Relaxed surfaces of TaNb2Be2 (P4/mbm)

Miller indices refer to the conventional cell with roughly a = 6.5 Å, c = 3.4 Å. A slab's termination, or an adsorbate's site, needn't be the most stable one. Unless it was free, the lattice is the bulk crystal's, which may come from another functional.

A (001) slab with Nb4 beyond the crystal's formula (Be12Nb16Ta6), relaxed in r2SCAN:
34
Lattice="6.5114 0 0 0 6.5114 0 0 0 24.9627" pbc="T T F"
Nb 2.104 1.151 7.573
Nb 5.36 2.104 7.573
Nb 1.151 4.407 7.573
Nb 4.407 5.36 7.573
Ta 0 0 9.134
Be 4.004 0.748 9.144
Be 0.748 2.508 9.144
Ta 3.256 3.256 9.134
Be 5.763 4.004 9.144
Be 2.508 5.763 9.144
Nb 2.092 1.164 10.803
Nb 5.348 2.092 10.803
Nb 1.164 4.42 10.803
Nb 4.42 5.348 10.803
Ta 0 0 12.481
Be 4.003 0.747 12.481
Be 0.747 2.509 12.481
Ta 3.256 3.256 12.481
Be 5.765 4.003 12.481
Be 2.509 5.765 12.481
Nb 2.092 1.164 14.16
Nb 5.348 2.092 14.16
Nb 1.164 4.42 14.16
Nb 4.42 5.348 14.16
Ta 0 0 15.828
Be 4.004 0.748 15.819
Be 0.748 2.508 15.819
Ta 3.256 3.256 15.828
Be 5.763 4.004 15.819
Be 2.508 5.763 15.819
Nb 2.104 1.151 17.389
Nb 5.36 2.104 17.389
Nb 1.151 4.407 17.389
Nb 4.407 5.36 17.389

A (001) slab with Nb2Ta2 beyond the crystal's formula (Be12Nb14Ta8), relaxed in r2SCAN:
34
Lattice="6.5114 0 0 0 6.5114 0 0 0 24.9627" pbc="T T F"
Nb 1.932 1.341 7.571
Ta 5.512 2.256 7.618
Nb 0.981 4.237 7.564
Nb 4.597 5.188 7.571
Be 4.01 0.754 8.999
Be 2.503 5.758 8.985
Ta 3.251 3.259 9.132
Ta 0.004 6.506 9.132
Be 0.742 2.52 9.303
Be 5.776 3.998 9.303
Nb 2.133 1.116 10.768
Nb 5.304 2.049 10.829
Nb 1.21 4.466 10.84
Nb 4.371 5.389 10.768
Ta 0 0 12.481
Be 3.992 0.736 12.474
Be 0.756 2.499 12.481
Ta 3.256 3.256 12.481
Be 5.755 4.012 12.481
Be 2.52 5.775 12.488
Nb 5.301 2.045 14.123
Nb 1.207 4.463 14.134
Nb 2.14 1.123 14.195
Nb 4.379 5.396 14.195
Be 0.736 2.514 15.66
Be 5.769 3.991 15.66
Ta 6.508 0.005 15.831
Ta 3.261 3.252 15.831
Be 4.009 0.753 15.978
Be 2.502 5.757 15.964
Ta 0.999 4.255 17.345
Nb 1.915 1.324 17.392
Nb 5.53 2.275 17.399
Nb 4.579 5.17 17.392

A (001) slab with Nb8Ta2 beyond the crystal's formula (Be24Nb32Ta14), relaxed in r2SCAN:
70
Lattice="9.2086 0 0 0 9.2086 0 0 0 28.3169" pbc="T T F"
Ta 0 0 7.934
Nb 6.963 0.617 9.206
Nb 0.617 2.246 9.206
Nb 3.896 2.271 9.244
Nb 6.937 3.896 9.244
Nb 2.271 5.312 9.244
Nb 5.312 6.937 9.244
Nb 8.592 6.963 9.206
Nb 2.246 8.592 9.206
Ta 4.604 0 10.803
Be 2.283 1.247 10.841
Be 5.844 2.297 10.795
Be 7.962 2.283 10.841
Be 2.297 3.364 10.795
Ta 0 4.604 10.803
Ta 4.604 4.604 10.783
Be 6.911 5.844 10.795
Be 1.247 6.925 10.841
Be 3.364 6.911 10.795
Be 6.925 7.962 10.841
Ta 0 0 10.916
Nb 3.954 2.302 12.448
Nb 6.907 3.954 12.448
Nb 2.302 5.255 12.448
Nb 5.255 6.907 12.448
Nb 6.891 0.662 12.517
Nb 0.662 2.318 12.517
Nb 8.547 6.891 12.517
Nb 2.318 8.547 12.517
Ta 0 0 14.158
Ta 4.604 0 14.158
Be 2.318 1.257 14.158
Be 5.839 2.32 14.158
Be 7.951 2.318 14.158
Be 2.32 3.37 14.158
Ta 0 4.604 14.158
Ta 4.604 4.604 14.158
Be 6.888 5.839 14.158
Be 1.257 6.891 14.158
Be 3.37 6.888 14.158
Be 6.891 7.951 14.158
Nb 6.891 0.662 15.8
Nb 0.662 2.318 15.8
Nb 8.547 6.891 15.8
Nb 2.318 8.547 15.8
Nb 3.954 2.302 15.869
Nb 6.907 3.954 15.869
Nb 2.302 5.255 15.869
Nb 5.255 6.907 15.869
Ta 0 0 17.4
Ta 4.604 0 17.514
Be 2.283 1.247 17.476
Be 5.844 2.297 17.522
Be 7.962 2.283 17.476
Be 2.297 3.364 17.522
Ta 0 4.604 17.514
Ta 4.604 4.604 17.534
Be 6.911 5.844 17.522
Be 1.247 6.925 17.476
Be 3.364 6.911 17.522
Be 6.925 7.962 17.476
Nb 6.963 0.617 19.11
Nb 0.617 2.246 19.11
Nb 3.896 2.271 19.073
Nb 6.937 3.896 19.073
Nb 2.271 5.312 19.073
Nb 5.312 6.937 19.073
Nb 8.592 6.963 19.11
Nb 2.246 8.592 19.11
Ta 0 0 20.383

A (001) slab with Ta4 beyond the crystal's formula (Be12Nb12Ta10), relaxed in r2SCAN:
34
Lattice="6.5114 0 0 0 6.5114 0 0 0 24.9627" pbc="T T F"
Nb 1.91 1.346 7.563
Ta 5.525 2.269 7.605
Ta 0.987 4.243 7.605
Nb 4.602 5.166 7.563
Be 4.007 0.751 8.983
Be 2.504 5.76 8.983
Ta 0 0 9.133
Ta 3.256 3.256 9.133
Be 0.739 2.517 9.311
Be 5.772 3.995 9.311
Nb 2.14 1.116 10.769
Nb 5.299 2.043 10.831
Nb 1.213 4.468 10.831
Nb 4.372 5.396 10.769
Ta 0 0 12.481
Be 3.991 0.736 12.481
Be 0.756 2.5 12.481
Ta 3.256 3.256 12.481
Be 5.756 4.012 12.481
Be 2.52 5.776 12.481
Nb 5.299 2.043 14.131
Nb 1.213 4.468 14.131
Nb 2.14 1.116 14.194
Nb 4.372 5.396 14.194
Be 0.739 2.517 15.652
Be 5.772 3.995 15.652
Ta 0 0 15.829
Ta 3.256 3.256 15.829
Be 4.007 0.751 15.98
Be 2.504 5.76 15.98
Nb 1.91 1.346 17.399
Ta 5.525 2.269 17.357
Ta 0.987 4.243 17.357
Nb 4.602 5.166 17.399

A (001) slab with Be2Nb2 beyond the crystal's formula (Be14Nb14Ta6), relaxed in r2SCAN:
34
Lattice="6.5114 0 0 0 6.5114 0 0 0 24.9627" pbc="T T F"
Nb 2.181 0.952 7.614
Nb 1.383 4.639 7.594
Nb 4.207 5.437 7.614
Be 5.252 1.997 8.087
Be 0.731 2.471 9.017
Be 5.727 3.987 9.017
Ta 3.221 3.257 9.137
Ta 0.001 6.477 9.137
Be 4.004 0.749 9.224
Be 2.52 5.776 9.353
Nb 2.064 1.221 10.815
Nb 5.376 2.121 10.805
Nb 1.11 4.366 10.787
Nb 4.476 5.32 10.815
Be 2.501 5.757 12.446
Ta 0 0 12.481
Be 4.01 0.754 12.516
Be 0.739 2.517 12.481
Ta 3.256 3.256 12.481
Be 5.773 3.995 12.481
Nb 2.035 1.192 14.148
Nb 4.447 5.291 14.148
Nb 5.401 2.145 14.176
Nb 1.135 4.391 14.158
Be 3.992 0.736 15.61
Be 2.507 5.763 15.739
Ta 6.51 0.035 15.826
Ta 3.291 3.255 15.826
Be 0.785 2.524 15.946
Be 5.78 4.04 15.946
Be 1.259 4.515 16.875
Nb 2.304 1.074 17.349
Nb 4.33 5.56 17.349
Nb 5.128 1.873 17.369

A (001) slab with Nb6 beyond the crystal's formula (Be24Nb30Ta12), relaxed in r2SCAN:
66
Lattice="9.2086 0 0 0 9.2086 0 0 0 24.9627" pbc="T T F"
Nb 6.948 0.967 7.583
Nb 0.487 2.302 7.644
Nb 6.948 3.637 7.583
Nb 2.087 5.406 7.596
Nb 8.856 6.906 7.59
Nb 2.087 8.407 7.596
Nb 4.121 2.302 7.666
Be 6.94 5.818 9.036
Be 6.94 7.994 9.036
Ta 4.599 0.011 9.06
Be 2.292 1.239 9.084
Be 2.292 3.365 9.084
Ta 4.599 4.594 9.06
Be 3.334 6.906 9.111
Ta 9.199 0.014 9.189
Ta 9.199 4.59 9.189
Be 5.856 2.302 9.325
Be 7.962 2.302 9.352
Be 1.251 6.906 9.352
Nb 6.886 0.599 10.83
Nb 0.711 2.302 10.824
Nb 3.904 2.302 10.817
Nb 6.886 4.005 10.83
Nb 2.369 5.226 10.814
Nb 5.287 6.906 10.774
Nb 8.484 6.906 10.78
Nb 2.369 8.587 10.814
Ta 0 0 12.481
Ta 4.604 0 12.481
Be 2.317 1.252 12.49
Be 5.836 2.302 12.461
Be 7.965 2.302 12.509
Be 2.317 3.352 12.49
Ta 0 4.604 12.481
Ta 4.604 4.604 12.481
Be 6.891 5.857 12.472
Be 1.243 6.906 12.454
Be 3.373 6.906 12.501
Be 6.891 7.956 12.472
Nb 6.84 0.621 14.148
Nb 6.84 3.983 14.148
Nb 2.322 5.204 14.132
Nb 5.305 6.906 14.146
Nb 8.498 6.906 14.138
Nb 2.322 8.609 14.132
Nb 0.724 2.302 14.182
Nb 3.921 2.302 14.188
Be 7.958 2.302 15.61
Be 1.247 6.906 15.61
Be 3.353 6.906 15.637
Ta 0.009 4.619 15.774
Ta 0.009 9.194 15.774
Be 2.269 1.214 15.927
Be 5.875 2.302 15.852
Be 2.269 3.39 15.927
Ta 4.609 4.615 15.903
Be 6.917 5.843 15.879
Be 6.917 7.969 15.879
Ta 4.609 9.198 15.903
Nb 5.087 6.906 17.296
Nb 8.722 6.906 17.319
Nb 7.121 0.802 17.367
Nb 0.353 2.302 17.372
Nb 7.121 3.802 17.367
Nb 2.26 5.572 17.38
Nb 2.26 8.241 17.38

A (001) slab with Be12Nb4 beyond the crystal's formula (Be20Nb12Ta4), relaxed in r2SCAN:
36
Lattice="6.5114 0 0 0 6.5114 0 0 0 24.9627" pbc="T T F"
Be 4.074 0.818 7.562
Be 0.818 2.438 7.562
Be 5.693 4.074 7.562
Be 2.438 5.693 7.562
Be 0 0 8.028
Be 3.256 3.256 8.028
Nb 2.121 1.135 9.146
Nb 5.377 2.121 9.146
Nb 1.135 4.39 9.146
Nb 4.39 5.377 9.146
Ta 0 0 10.835
Be 4.011 0.755 10.788
Be 0.755 2.5 10.788
Ta 3.256 3.256 10.835
Be 5.756 4.011 10.788
Be 2.5 5.756 10.788
Nb 2.088 1.167 12.481
Nb 5.344 2.088 12.481
Nb 1.167 4.423 12.481
Nb 4.423 5.344 12.481
Ta 0 0 14.128
Ta 3.256 3.256 14.128
Be 4.011 0.755 14.175
Be 0.755 2.5 14.175
Be 5.756 4.011 14.175
Be 2.5 5.756 14.175
Nb 2.121 1.135 15.817
Nb 5.377 2.121 15.817
Nb 1.135 4.39 15.817
Nb 4.39 5.377 15.817
Be 0 0 16.935
Be 3.256 3.256 16.935
Be 4.074 0.818 17.401
Be 0.818 2.438 17.401
Be 5.693 4.074 17.401
Be 2.438 5.693 17.401

A (001) slab with Be18Nb4 beyond the crystal's formula (Be38Nb24Ta10), relaxed in r2SCAN:
72
Lattice="9.2086 0 0 0 9.2086 0 0 0 24.9627" pbc="T T F"
Be 2.357 1.114 7.534
Be 8.026 2.091 7.532
Be 5.718 2.247 7.534
Be 2.513 3.421 7.532
Be 6.695 5.787 7.532
Be 3.49 6.961 7.534
Be 1.183 7.118 7.532
Be 6.852 8.094 7.534
Ta 0 4.604 7.745
Be 0 0 8.027
Be 4.604 0 8.037
Be 4.604 4.604 8.027
Nb 0.709 2.328 9.083
Nb 6.932 3.896 9.083
Nb 2.277 5.313 9.083
Nb 8.5 6.881 9.083
Nb 6.873 0.672 9.169
Nb 3.932 2.269 9.169
Nb 5.277 6.94 9.169
Nb 2.336 8.536 9.169
Ta 0 0 10.828
Ta 4.604 0 10.838
Be 2.29 1.248 10.803
Be 5.853 2.314 10.803
Be 7.982 2.297 10.782
Be 2.307 3.378 10.782
Ta 0 4.604 10.808
Ta 4.604 4.604 10.828
Be 6.901 5.831 10.782
Be 1.226 6.912 10.782
Be 3.356 6.894 10.803
Be 6.918 7.96 10.803
Nb 6.942 0.652 12.481
Nb 0.649 2.318 12.481
Nb 3.953 2.338 12.481
Nb 6.922 3.955 12.481
Nb 2.286 5.254 12.481
Nb 5.256 6.871 12.481
Nb 8.559 6.891 12.481
Nb 2.267 8.557 12.481
Ta 0 0 14.135
Ta 4.604 0 14.125
Ta 4.604 4.604 14.135
Be 2.29 1.248 14.16
Be 5.853 2.314 14.16
Be 7.982 2.297 14.181
Be 2.307 3.378 14.181
Ta 0 4.604 14.155
Be 6.901 5.831 14.181
Be 1.226 6.912 14.181
Be 3.356 6.894 14.16
Be 6.918 7.96 14.16
Nb 6.873 0.672 15.793
Nb 3.932 2.269 15.793
Nb 5.277 6.94 15.793
Nb 2.336 8.536 15.793
Nb 0.709 2.328 15.879
Nb 6.932 3.896 15.879
Nb 2.277 5.313 15.879
Nb 8.5 6.881 15.879
Be 0 0 16.936
Be 4.604 0 16.926
Be 4.604 4.604 16.936
Ta 0 4.604 17.217
Be 2.357 1.114 17.429
Be 8.026 2.091 17.431
Be 5.718 2.247 17.429
Be 2.513 3.421 17.431
Be 6.695 5.787 17.431
Be 3.49 6.961 17.429
Be 1.183 7.118 17.431
Be 6.852 8.094 17.429

A (001) slab with Be4Nb8 beyond the crystal's formula (Be28Nb32Ta12), relaxed in r2SCAN:
72
Lattice="6.5114 0 0 0 13.0229 0 0 0 28.3169" pbc="T T F"
Be 3.921 7.364 8.275
Be 3.263 9.551 8.292
Nb 5.519 2.183 9.248
Nb 1.021 4.211 9.24
Nb 4.555 5.115 9.206
Nb 1.768 7.747 9.179
Nb 5.582 8.867 9.185
Nb 1.104 10.846 9.24
Nb 4.5 11.747 9.219
Nb 1.948 1.246 9.278
Be 3.991 7.287 10.577
Be 4.007 0.746 10.719
Be 2.501 5.734 10.674
Ta 6.505 0.012 10.846
Ta 3.247 3.232 10.816
Ta 6.49 6.48 10.797
Ta 3.258 9.789 10.818
Be 2.51 12.268 10.765
Be 5.772 3.964 10.943
Be 5.773 10.544 10.938
Be 0.74 2.498 10.964
Be 0.754 9.053 10.961
Nb 4.386 5.399 12.418
Nb 2.144 7.624 12.425
Nb 2.13 1.141 12.474
Nb 5.311 2.044 12.522
Nb 1.202 4.446 12.494
Nb 5.292 8.568 12.477
Nb 1.192 10.974 12.521
Nb 4.395 11.905 12.487
Be 5.754 4.012 14.145
Be 2.521 5.77 14.131
Ta 0.002 6.511 14.126
Be 3.995 7.247 14.148
Be 0.754 9.012 14.133
Ta 6.509 0.001 14.191
Be 3.99 0.741 14.186
Be 0.757 2.499 14.172
Ta 3.256 3.256 14.158
Ta 3.256 9.767 14.158
Be 5.757 10.522 14.184
Be 2.517 12.288 14.169
Nb 5.309 2.065 15.823
Nb 1.201 4.468 15.795
Nb 4.381 5.371 15.843
Nb 2.116 7.63 15.829
Nb 5.32 8.56 15.796
Nb 1.219 10.967 15.84
Nb 2.126 1.112 15.899
Nb 4.367 11.911 15.892
Be 0.739 2.547 17.374
Be 5.772 4.014 17.353
Be 0.739 8.99 17.379
Be 5.757 10.481 17.356
Ta 0.022 0.032 17.519
Ta 3.264 3.279 17.501
Ta 0.007 6.5 17.471
Ta 3.253 9.745 17.499
Be 4.01 0.778 17.643
Be 2.505 5.766 17.598
Be 4.002 7.266 17.552
Be 2.521 12.247 17.739
Nb 4.563 5.266 19.039
Nb 1.957 1.396 19.111
Nb 5.491 2.301 19.077
Nb 0.992 4.328 19.068
Nb 2.011 7.787 19.098
Nb 5.408 8.688 19.077
Nb 0.93 10.668 19.132
Nb 4.744 11.788 19.138
Be 3.248 9.984 20.025
Be 2.59 12.171 20.042

A (001) slab with Nb12Ta2 beyond the crystal's formula (Be20Nb32Ta12), relaxed in r2SCAN:
64
Lattice="6.5114 0 0 0 13.0229 0 0 0 24.9627" pbc="T T F"
Nb 5.081 8.265 7.437
Nb 1.903 1.471 7.571
Nb 5.549 2.281 7.593
Nb 1.086 4.352 7.637
Nb 4.4 5.422 7.637
Nb 2.238 7.628 7.647
Nb 4.656 11.683 7.675
Nb 0.157 10.002 8.697
Be 2.452 12.197 8.916
Be 3.995 0.745 8.959
Ta 0.001 0.075 9.099
Ta 3.341 9.705 9.133
Ta 3.256 3.277 9.159
Be 2.488 5.754 9.217
Ta 6.501 6.552 9.165
Be 0.738 2.578 9.336
Be 5.75 4.059 9.261
Be 3.981 7.207 9.304
Nb 4.475 11.8 10.627
Nb 2.142 1.094 10.735
Nb 5.282 2.084 10.831
Nb 2.024 7.753 10.754
Nb 5.353 8.582 10.838
Nb 1.221 10.916 10.831
Nb 1.143 4.491 10.887
Nb 4.383 5.351 10.893
Be 4.028 0.675 12.443
Be 0.761 2.499 12.412
Be 5.77 10.518 12.44
Ta 0.019 13 12.43
Ta 3.256 3.256 12.481
Be 2.483 5.837 12.519
Ta 6.492 6.535 12.533
Be 3.964 7.292 12.491
Be 0.742 9.016 12.523
Ta 3.256 9.767 12.481
Be 2.547 12.242 12.471
Be 5.75 4.013 12.551
Nb 2.128 1.16 14.07
Nb 5.368 2.021 14.076
Nb 1.229 4.428 14.131
Nb 5.29 8.618 14.132
Nb 1.158 10.952 14.124
Nb 4.37 5.418 14.228
Nb 4.488 11.781 14.209
Nb 2.037 7.735 14.336
Be 5.773 3.934 15.627
Be 4.024 0.757 15.746
Be 0.761 2.453 15.701
Be 2.53 12.327 15.658
Ta 3.256 3.234 15.804
Ta 3.171 9.829 15.829
Ta 0.01 12.983 15.798
Ta 6.511 6.436 15.864
Be 2.516 5.767 16.004
Be 4.059 7.337 16.047
Nb 6.354 9.533 16.265
Nb 2.111 1.09 17.326
Nb 5.426 2.159 17.326
Nb 1.856 7.852 17.288
Nb 4.274 11.906 17.316
Nb 0.963 4.231 17.37
Nb 4.608 5.041 17.391
Nb 1.43 11.269 17.526

A (001) slab with Be2Ta7 beyond the crystal's formula (Be12Nb10Ta12), relaxed in r2SCAN:
34
Lattice="6.5114 0 0 0 6.5114 0 0 0 24.9627" pbc="T T F"
Nb 1.915 1.341 7.556
Ta 5.501 2.295 7.596
Ta 0.961 4.266 7.596
Ta 4.611 5.156 7.606
Be 4.007 0.756 8.975
Be 2.499 5.76 8.975
Ta 0.005 0.007 9.137
Ta 3.249 3.25 9.137
Be 0.736 2.519 9.295
Be 5.776 3.991 9.33
Nb 2.137 1.119 10.767
Nb 5.302 2.039 10.836
Nb 1.217 4.466 10.836
Nb 4.366 5.401 10.758
Ta 0 0 12.481
Be 3.991 0.735 12.481
Be 0.758 2.498 12.492
Ta 3.256 3.256 12.481
Be 5.754 4.014 12.471
Be 2.521 5.777 12.481
Nb 5.295 2.046 14.127
Nb 1.21 4.472 14.127
Nb 2.145 1.111 14.205
Nb 4.374 5.393 14.195
Be 0.735 2.521 15.632
Be 5.775 3.992 15.668
Ta 3.262 3.261 15.826
Ta 6.506 6.505 15.826
Be 4.012 0.751 15.988
Be 2.505 5.755 15.988
Ta 1.901 1.355 17.356
Ta 5.551 2.246 17.367
Ta 1.01 4.217 17.367
Nb 4.597 5.17 17.407

A (001) slab with Be4Ta10 beyond the crystal's formula (Be12Nb8Ta14), relaxed in r2SCAN:
34
Lattice="6.5114 0 0 0 6.5114 0 0 0 24.9627" pbc="T T F"
Ta 2.108 1.148 7.586
Ta 5.363 2.108 7.586
Ta 1.148 4.404 7.586
Ta 4.404 5.363 7.586
Ta 0 0 9.143
Be 4.005 0.75 9.135
Be 0.75 2.506 9.135
Ta 3.256 3.256 9.143
Be 5.762 4.005 9.135
Be 2.506 5.762 9.135
Nb 2.092 1.164 10.799
Nb 5.348 2.092 10.799
Nb 1.164 4.42 10.799
Nb 4.42 5.348 10.799
Ta 0 0 12.481
Be 4.002 0.747 12.481
Be 0.747 2.509 12.481
Ta 3.256 3.256 12.481
Be 5.765 4.002 12.481
Be 2.509 5.765 12.481
Nb 2.092 1.164 14.164
Nb 5.348 2.092 14.164
Nb 1.164 4.42 14.164
Nb 4.42 5.348 14.164
Ta 0 0 15.82
Be 4.005 0.75 15.827
Be 0.75 2.506 15.827
Ta 3.256 3.256 15.82
Be 5.762 4.005 15.827
Be 2.506 5.762 15.827
Ta 2.108 1.148 17.377
Ta 5.363 2.108 17.377
Ta 1.148 4.404 17.377
Ta 4.404 5.363 17.377
